Relaxed structures from a DFT study of Ga on Ge's site at the 90° Shockley partial in Ge (Fd-3m)

They can include metastable forms and reference structures, such as a clean host or a free molecule. Learned potentials proposed many of the starting structures, and made any amorphous part.

The defect in the dipole's cell (GaGe575, charge -1), relaxed in r2SCAN:
576
Lattice="19.6782 -19.7375 0.0104 21.9969 19.7375 -0.0297 0 0 16.0607" pbc="T T T"
Ge 20.505 -16.857 0.015
Ge 22.786 -16.019 0.014
Ge 15.735 -13.567 0.011
Ge 22.696 -13.561 0.01
Ge 18.053 -12.739 0.014
Ge 24.975 -12.694 0.007
Ge 11.008 -10.304 0.015
Ge 18.023 -10.271 0.01
Ge 24.949 -10.252 0.003
Ge 20.345 -9.451 0.008
Ge 20.377 -6.988 0.008
Ge 27.271 -6.994 -0.006
Ge 15.732 -6.162 0.002
Ge 22.702 -6.163 0.004
Ge 29.578 -6.192 0.017
Ge 8.613 -6.147 0.009
Ge 8.529 -3.671 -0.002
Ge 15.836 -3.692 0.003
Ge 22.81 -3.701 0.004
Ge 29.612 -3.746 0.024
Ge 3.829 -2.879 0.021
Ge 18.209 -2.881 0.002
Ge 25.142 -2.875 -0.006
Ge 18.524 -0.428 0.01
Ge 1.128 0.413 0.032
Ge 20.859 0.415 -0.011
Ge 35.535 2.82 0.003
Ge 7.674 2.916 -0.005
Ge 21.152 2.868 0.003
Ge 14.359 3.017 0.017
Ge 30.648 3.57 0.025
Ge 23.499 3.697 0
Ge 37.833 3.704 0
Ge 16.662 3.762 0.003
Ge 30.648 6.078 0.003
Ge 16.724 6.198 0.006
Ge 23.615 6.159 -0.001
Ge 32.997 6.926 -0.016
Ge 19.03 7.003 -0.002
Ge 25.96 6.966 -0.005
Ge 25.986 9.437 -0.002
Ge 12.16 9.456 -0.014
Ge 19.05 9.451 0.001
Ge 14.46 10.253 0.022
Ge 21.354 10.278 -0.007
Ge 28.316 10.264 0.012
Ge 21.316 12.735 -0.009
Ge 28.289 12.74 -0.001
Ge 16.722 13.504 -0.015
Ge 23.621 13.561 -0.011
Ge 23.523 16.022 -0.012
Ge 18.896 16.832 -0.014
Ge 3.494 -0.415 0.082
Ge 7.951 0.448 0.072
Ge 14.434 12.685 0.056
Ge 31.924 -2.989 0.156
Ge 13.926 0.639 0.275
Ge 32.487 -0.649 0.682
Ge 11.605 0.647 1.304
Ge 34.796 -0.635 1.726
Ge 11.043 2.999 1.841
Ge 12.198 -6.087 1.943
Ge 12.234 -3.581 1.875
Ge 24.346 0.405 1.935
Ge 8.717 7.066 1.937
Ge 17.053 -16.855 2.024
Ge 19.345 -16.016 2.026
Ge 19.236 -13.558 2.018
Ge 26.126 -13.528 1.999
Ge 14.504 -12.8 2.018
Ge 21.538 -12.733 2.015
Ge 14.502 -10.302 2.01
Ge 21.505 -10.275 2.012
Ge 28.379 -10.249 1.982
Ge 16.841 -9.466 2.02
Ge 30.692 -9.495 2.002
Ge 9.84 -9.443 2.024
Ge 23.808 -9.439 2.013
Ge 30.685 -7.077 2.009
Ge 16.877 -6.986 2.022
Ge 23.837 -6.988 2.011
Ge 9.844 -6.932 2.013
Ge 19.222 -6.172 2.017
Ge 26.147 -6.168 2.003
Ge 5.033 -3.689 2.036
Ge 19.331 -3.704 2.021
Ge 26.24 -3.715 2.005
Ge 35.224 -3.023 2.011
Ge 21.68 -2.876 2.009
Ge 28.552 -2.91 2.041
Ge 7.356 -2.829 2.044
Ge 14.679 -2.819 1.988
Ge 21.973 -0.42 1.99
Ge 28.812 -0.448 1.956
Ge 17.493 0.421 2.039
Ge 39.37 0.417 1.988
Ge 4.266 2.885 2.014
Ge 17.719 2.879 2.016
Ge 24.665 2.859 1.992
Ge 34.175 3.524 1.998
Ge 27.063 3.639 1.981
Ge 20.041 3.702 2.012
Ge 6.51 3.767 1.98
Ge 13.272 3.896 1.997
Ge 34.159 6.047 1.99
Ge 27.133 6.122 1.995
Ge 20.149 6.16 2.007
Ge 13.3 6.301 2.011
Ge 29.498 6.912 2.032
Ge 15.611 7.032 2.014
Ge 22.47 6.99 2.004
Ge 29.508 9.419 2.014
Ge 15.613 9.459 2.025
Ge 22.502 9.453 2.005
Ge 17.906 10.277 2.009
Ge 24.824 10.275 2.002
Ge 17.867 12.721 2.007
Ge 24.796 12.743 2.001
Ge 20.154 13.552 2.001
Ge 27.116 13.581 2.005
Ge 20.052 16.003 1.992
Ge 22.331 16.844 1.993
Ge 22.018 19.307 2.004
Ge 32.973 -6.285 2.104
Ge 15.179 -0.387 2.085
Ge 4.67 0.433 2.089
Ge 31.709 2.764 2.113
Ge 32.958 -3.862 2.163
Ge 7.084 -0.357 2.197
Ge 31.108 0.353 2.416
Ge 11.741 -0.36 3.608
Ge 35.761 0.35 3.829
Ge 11.131 -2.768 3.91
Ge 38.175 -0.44 3.937
Ge 27.671 0.38 3.938
Ge 9.888 3.853 3.862
Ge 9.874 6.276 3.921
Ge 20.519 -16.852 4.032
Ge 22.796 -16.011 4.032
Ge 15.727 -13.587 4.021
Ge 22.692 -13.56 4.024
Ge 18.048 -12.753 4.024
Ge 24.979 -12.729 4.017
Ge 11.006 -10.31 4.028
Ge 18.022 -10.286 4.022
Ge 24.941 -10.285 4.015
Ge 20.344 -9.462 4.02
Ge 27.233 -9.466 3.998
Ge 13.335 -9.434 4.009
Ge 20.379 -7 4.019
Ge 27.237 -7.039 4.009
Ge 13.352 -6.928 3.986
Ge 29.546 -6.307 4.013
Ge 22.699 -6.167 4.017
Ge 8.683 -6.06 4.031
Ge 15.714 -6.134 4.027
Ge 29.573 -3.902 4.026
Ge 36.335 -3.775 4.045
Ge 15.79 -3.651 4.035
Ge 22.805 -3.71 4.013
Ge 8.67 -3.538 4.024
Ge 3.799 -2.887 4.032
Ge 18.186 -2.866 4.029
Ge 25.128 -2.884 4.008
Ge 3.476 -0.424 4.038
Ge 25.355 -0.427 3.984
Ge 1.15 0.423 4.012
Ge 20.878 0.414 4.033
Ge 28.167 2.813 4.036
Ge 35.489 2.822 3.98
Ge 14.293 2.906 3.982
Ge 21.169 2.869 4.014
Ge 7.622 3.015 4.015
Ge 16.605 3.709 4.018
Ge 23.52 3.694 4.002
Ge 37.812 3.681 3.99
Ge 16.7 6.163 4.02
Ge 23.626 6.163 4.006
Ge 33 6.916 4.012
Ge 19.011 6.98 4.013
Ge 25.973 6.973 4.002
Ge 12.161 7.07 4.015
Ge 19.038 9.432 4.012
Ge 12.154 9.489 4.022
Ge 26.005 9.454 4.004
Ge 14.469 10.24 4.041
Ge 21.342 10.267 4.012
Ge 28.344 10.289 4.014
Ge 21.307 12.724 4.009
Ge 28.338 12.787 4.006
Ge 16.721 13.52 4.026
Ge 23.609 13.55 4.006
Ge 23.503 16.007 4
Ge 18.902 16.845 3.999
Ge 18.504 -0.412 4.086
Ge 14.035 0.444 4.063
Ge 30.615 3.568 4.148
Ge 30.644 6.075 4.081
Ge 14.452 12.661 4.076
Ge 31.802 -3.006 4.183
Ge 8.05 0.626 4.301
Ge 31.24 -0.653 4.72
Ge 10.36 0.638 5.342
Ge 28.92 -0.645 5.753
Ge 39.351 0.407 5.944
Ge 10.922 2.98 5.871
Ge 17.024 -16.865 6.031
Ge 19.325 -16.03 6.035
Ge 19.225 -13.57 6.035
Ge 26.124 -13.512 6.039
Ge 14.552 -12.747 6.029
Ge 21.529 -12.744 6.033
Ge 14.527 -10.268 6.015
Ge 21.494 -10.287 6.031
Ge 28.386 -10.26 6.001
Ge 9.838 -9.45 6.039
Ge 16.86 -9.45 6.026
Ge 23.797 -9.459 6.022
Ge 30.686 -9.463 6.037
Ge 16.892 -6.981 6.023
Ge 23.819 -7.011 6.025
Ge 30.681 -7.042 6.045
Ge 9.844 -6.944 6.035
Ge 19.234 -6.169 6.025
Ge 26.124 -6.205 6.017
Ge 12.192 -6.095 6.011
Ge 26.185 -3.769 6.021
Ge 5.015 -3.712 6.028
Ge 19.345 -3.707 6.024
Ge 12.222 -3.591 5.985
Ge 28.489 -3.023 6.008
Ge 21.693 -2.875 6.022
Ge 35.171 -2.923 6.029
Ge 7.317 -2.825 6.02
Ge 34.893 -0.454 5.954
Ge 21.99 -0.423 6.034
Ge 24.325 0.421 6.015
Ge 4.272 2.898 6.03
Ge 17.706 2.871 6.027
Ge 24.64 2.874 6.023
Ge 13.232 3.741 5.998
Ge 20.037 3.695 6.018
Ge 27.015 3.68 6.026
Ge 34.317 3.657 6.027
Ge 6.522 3.791 6.044
Ge 34.229 6.135 6.018
Ge 13.268 6.186 6.006
Ge 20.146 6.157 6.02
Ge 27.115 6.151 6.023
Ge 8.733 7.045 5.956
Ge 15.576 6.987 6.029
Ge 22.472 6.979 6.016
Ge 15.596 9.426 6.046
Ge 22.502 9.442 6.016
Ge 29.498 9.445 6.031
Ge 17.898 10.244 6.021
Ge 24.825 10.26 6.015
Ge 17.87 12.687 6.018
Ge 24.791 12.728 6.01
Ge 20.149 13.553 6.015
Ge 27.108 13.56 6.011
Ge 20.058 16.011 6.011
Ge 22.34 16.849 6.009
Ge 22.038 19.316 5.983
Ge 32.981 -6.271 6.087
Ge 32.955 -3.851 6.141
Ge 14.634 -2.817 6.068
Ge 6.804 -0.387 6.13
Ge 4.501 0.43 6.069
Ge 17.322 0.426 6.095
Ge 31.99 2.798 6.135
Ge 29.471 6.955 6.059
Ge 14.896 -0.349 6.203
Ge 32.615 0.384 6.437
Ge 10.229 -0.392 7.621
Ge 10.852 -2.805 7.916
Ge 27.953 0.345 7.858
Ge 36.04 0.381 7.927
Ge 9.89 3.84 7.912
Ge 20.505 -16.857 8.047
Ge 22.786 -16.019 8.045
Ge 15.735 -13.567 8.045
Ge 22.696 -13.561 8.041
Ge 18.053 -12.739 8.045
Ge 24.975 -12.695 8.038
Ge 11.007 -10.305 8.049
Ge 18.023 -10.271 8.041
Ge 24.949 -10.252 8.034
Ge 13.344 -9.46 8.026
Ge 20.344 -9.451 8.038
Ge 27.25 -9.434 8.009
Ge 13.378 -6.971 8.002
Ge 20.377 -6.989 8.039
Ge 27.271 -6.995 8.025
Ge 15.732 -6.162 8.033
Ge 22.701 -6.164 8.034
Ge 29.578 -6.192 8.048
Ge 8.613 -6.147 8.04
Ge 36.322 -3.798 8.013
Ge 8.529 -3.671 8.028
Ge 15.836 -3.692 8.033
Ge 22.809 -3.702 8.035
Ge 18.208 -2.881 8.032
Ge 25.14 -2.877 8.026
Ge 18.524 -0.428 8.039
Ge 25.526 -0.432 7.96
Ge 38.341 -0.438 7.988
Ge 20.858 0.415 8.019
Ge 28.215 2.814 7.997
Ge 35.536 2.821 8.037
Ge 7.674 2.916 8.026
Ge 21.152 2.868 8.029
Ge 14.359 3.017 8.047
Ge 23.498 3.697 8.03
Ge 37.834 3.704 8.022
Ge 16.662 3.762 8.033
Ge 16.723 6.198 8.037
Ge 23.615 6.159 8.029
Ge 9.867 6.262 7.966
Ge 32.997 6.925 8.026
Ge 12.165 7.035 8.009
Ge 19.03 7.003 8.029
Ge 25.96 6.966 8.038
Ge 25.986 9.437 8.029
Ge 12.16 9.456 8.017
Ge 19.05 9.451 8.032
Ge 21.354 10.278 8.024
Ge 28.318 10.26 8.041
Ge 21.316 12.735 8.022
Ge 28.289 12.737 8.025
Ge 16.721 13.505 8.016
Ge 23.621 13.561 8.02
Ge 23.523 16.022 8.018
Ge 18.895 16.832 8.016
Ge 29.614 -3.747 8.058
Ge 3.829 -2.879 8.052
Ge 3.494 -0.415 8.113
Ge 1.128 0.413 8.063
Ge 7.951 0.447 8.103
Ge 30.638 3.568 8.074
Ge 30.648 6.076 8.054
Ge 14.46 10.253 8.054
Ge 14.434 12.685 8.088
Ge 31.925 -2.989 8.181
Ge 13.926 0.639 8.305
Ge 32.477 -0.648 8.715
Ge 11.606 0.647 9.335
Ge 34.79 -0.63 9.756
Ge 12.235 -3.58 9.905
Ge 11.044 2.999 9.872
Ge 19.235 -13.559 10.049
Ge 26.126 -13.528 10.029
Ge 21.537 -12.733 10.046
Ge 14.502 -10.303 10.042
Ge 21.504 -10.276 10.042
Ge 28.378 -10.249 10.013
Ge 30.692 -9.495 10.032
Ge 23.807 -9.44 10.043
Ge 30.685 -7.076 10.04
Ge 23.836 -6.988 10.041
Ge 9.845 -6.932 10.043
Ge 19.221 -6.172 10.048
Ge 26.146 -6.169 10.034
Ge 12.198 -6.085 9.974
Ge 26.241 -3.716 10.036
Ge 35.221 -3.019 10.041
Ge 21.678 -2.876 10.039
Ge 14.68 -2.818 10.018
Ge 21.971 -0.421 10.019
Ge 28.812 -0.446 10
Ge 24.341 0.405 9.969
Ge 39.366 0.418 10.019
Ge 4.265 2.885 10.046
Ge 17.721 2.879 10.045
Ge 24.66 2.86 10.019
Ge 34.163 3.513 10.019
Ge 27.053 3.628 10.041
Ge 20.043 3.702 10.041
Ge 6.51 3.767 10.011
Ge 13.273 3.896 10.028
Ge 34.155 6.04 10.032
Ge 27.142 6.115 10.03
Ge 20.15 6.159 10.037
Ge 13.301 6.301 10.041
Ge 15.611 7.032 10.045
Ge 22.471 6.989 10.036
Ge 8.717 7.067 9.968
Ge 29.507 9.42 10.041
Ge 22.503 9.452 10.035
Ge 17.906 10.278 10.039
Ge 24.826 10.274 10.034
Ge 17.866 12.721 10.038
Ge 24.797 12.742 10.031
Ge 20.154 13.553 10.031
Ge 27.117 13.578 10.034
Ge 20.051 16.004 10.023
Ge 22.33 16.845 10.023
Ge 22.015 19.307 10.034
Ge 17.046 -16.855 10.054
Ge 19.34 -16.017 10.056
Ge 14.498 -12.802 10.05
Ge 16.84 -9.467 10.05
Ge 9.839 -9.442 10.058
Ge 16.876 -6.986 10.053
Ge 32.972 -6.281 10.133
Ge 5.033 -3.691 10.065
Ge 19.33 -3.704 10.051
Ge 28.552 -2.908 10.073
Ge 7.356 -2.829 10.074
Ge 15.18 -0.387 10.115
Ge 4.67 0.433 10.119
Ge 17.494 0.421 10.069
Ge 29.505 6.92 10.088
Ge 15.613 9.459 10.056
Ge 32.955 -3.858 10.195
Ge 7.084 -0.358 10.227
Ge 31.709 2.79 10.163
Ge 31.105 0.377 10.437
Ge 11.742 -0.359 11.639
Ge 11.131 -2.768 11.94
Ge 35.755 0.354 11.862
Ge 9.888 3.853 11.892
Ge 24.979 -12.729 12.047
Ge 24.941 -10.285 12.046
Ge 27.233 -9.466 12.028
Ge 13.336 -9.428 12.04
Ge 20.377 -7.001 12.049
Ge 27.237 -7.038 12.04
Ge 13.355 -6.925 12.016
Ge 29.546 -6.305 12.044
Ge 22.696 -6.169 12.047
Ge 22.802 -3.713 12.043
Ge 25.122 -2.889 12.038
Ge 25.351 -0.436 12.013
Ge 38.17 -0.439 11.968
Ge 1.148 0.422 12.042
Ge 27.65 0.392 11.968
Ge 35.476 2.827 12.013
Ge 14.295 2.906 12.012
Ge 21.17 2.869 12.044
Ge 7.622 3.015 12.045
Ge 16.608 3.709 12.048
Ge 23.519 3.693 12.033
Ge 37.802 3.679 12.021
Ge 23.629 6.161 12.036
Ge 9.874 6.276 11.951
Ge 32.978 6.924 12.042
Ge 19.012 6.98 12.043
Ge 25.977 6.971 12.032
Ge 12.162 7.071 12.045
Ge 19.039 9.432 12.042
Ge 26.007 9.452 12.035
Ge 21.343 10.266 12.043
Ge 28.346 10.291 12.044
Ge 21.307 12.724 12.039
Ge 28.338 12.787 12.036
Ge 23.61 13.55 12.036
Ge 23.503 16.007 12.03
Ge 18.9 16.846 12.03
Ge 20.514 -16.852 12.062
Ge 22.792 -16.011 12.063
Ge 15.724 -13.588 12.052
Ge 22.692 -13.56 12.054
Ge 18.045 -12.755 12.054
Ge 11.013 -10.309 12.058
Ge 18.021 -10.287 12.052
Ge 20.343 -9.463 12.05
Ge 8.684 -6.06 12.062
Ge 15.716 -6.131 12.058
Ge 29.575 -3.9 12.056
Ge 36.334 -3.774 12.075
Ge 15.792 -3.649 12.065
Ge 8.671 -3.538 12.054
Ge 3.799 -2.889 12.062
Ge 18.186 -2.864 12.06
Ge 3.475 -0.425 12.068
Ge 18.505 -0.411 12.117
Ge 14.037 0.444 12.094
Ge 20.878 0.414 12.064
Ge 28.198 2.802 12.064
Ge 30.644 6.045 12.116
Ge 16.701 6.162 12.05
Ge 12.154 9.489 12.052
Ge 14.468 10.243 12.072
Ge 14.45 12.664 12.107
Ge 16.72 13.521 12.055
Ge 31.801 -2.994 12.213
Ga 30.609 3.563 12.189
Ge 8.05 0.626 12.331
Ge 31.247 -0.637 12.745
Ge 10.361 0.638 13.373
Ge 28.918 -0.639 13.768
Ge 10.923 2.98 13.901
Ge 14.527 -10.269 14.044
Ge 28.386 -10.259 14.031
Ge 26.124 -6.204 14.048
Ge 12.193 -6.093 14.04
Ge 26.187 -3.768 14.05
Ge 12.222 -3.59 14.016
Ge 28.49 -3.017 14.036
Ge 34.891 -0.457 13.987
Ge 24.323 0.422 14.042
Ge 39.348 0.408 13.973
Ge 13.233 3.74 14.028
Ge 20.04 3.694 14.049
Ge 27.01 3.67 14.029
Ge 27.124 6.144 14.05
Ge 34.224 6.129 14.037
Ge 13.269 6.186 14.037
Ge 8.733 7.046 13.987
Ge 22.473 6.978 14.045
Ge 22.503 9.441 14.046
Ge 24.826 10.26 14.044
Ge 17.87 12.687 14.047
Ge 24.791 12.728 14.041
Ge 20.149 13.553 14.045
Ge 27.109 13.558 14.042
Ge 20.058 16.011 14.041
Ge 22.339 16.849 14.039
Ge 22.036 19.317 14.013
Ge 17.017 -16.865 14.063
Ge 19.32 -16.031 14.067
Ge 19.223 -13.57 14.065
Ge 26.124 -13.512 14.069
Ge 14.545 -12.749 14.058
Ge 21.528 -12.745 14.063
Ge 21.493 -10.287 14.061
Ge 16.859 -9.451 14.057
Ge 23.797 -9.459 14.053
Ge 30.686 -9.462 14.068
Ge 9.838 -9.448 14.066
Ge 16.892 -6.98 14.053
Ge 23.819 -7.011 14.055
Ge 30.681 -7.041 14.075
Ge 9.845 -6.943 14.065
Ge 32.979 -6.266 14.119
Ge 19.234 -6.169 14.055
Ge 5.015 -3.713 14.059
Ge 19.345 -3.707 14.054
Ge 21.692 -2.875 14.053
Ge 35.171 -2.923 14.061
Ge 7.317 -2.826 14.05
Ge 14.635 -2.817 14.098
Ge 21.99 -0.423 14.065
Ge 4.501 0.43 14.099
Ge 17.324 0.427 14.126
Ge 31.984 2.784 14.135
Ge 4.271 2.898 14.059
Ge 17.708 2.871 14.059
Ge 24.638 2.876 14.057
Ge 34.301 3.648 14.07
Ge 6.521 3.791 14.073
Ge 20.147 6.156 14.05
Ge 15.576 6.987 14.059
Ge 29.476 6.97 14.068
Ge 15.596 9.427 14.076
Ge 29.495 9.452 14.068
Ge 17.898 10.244 14.051
Ge 32.953 -3.844 14.171
Ge 6.804 -0.387 14.16
Ge 14.897 -0.349 14.234
Ge 32.62 0.393 14.475
Ge 10.229 -0.392 15.651
Ge 10.852 -2.805 15.947
Ge 27.956 0.348 15.876
Ge 9.89 3.84 15.942
Ge 27.251 -9.434 16.039
Ge 13.378 -6.97 16.031
Ge 36.324 -3.8 16.042
Ge 25.529 -0.431 15.986
Ge 38.343 -0.438 16.019
Ge 36.042 0.379 15.957
Ge 28.222 2.818 16.004
Ge 9.867 6.262 15.996
Ge 12.165 7.035 16.039
Ge 13.344 -9.46 16.054
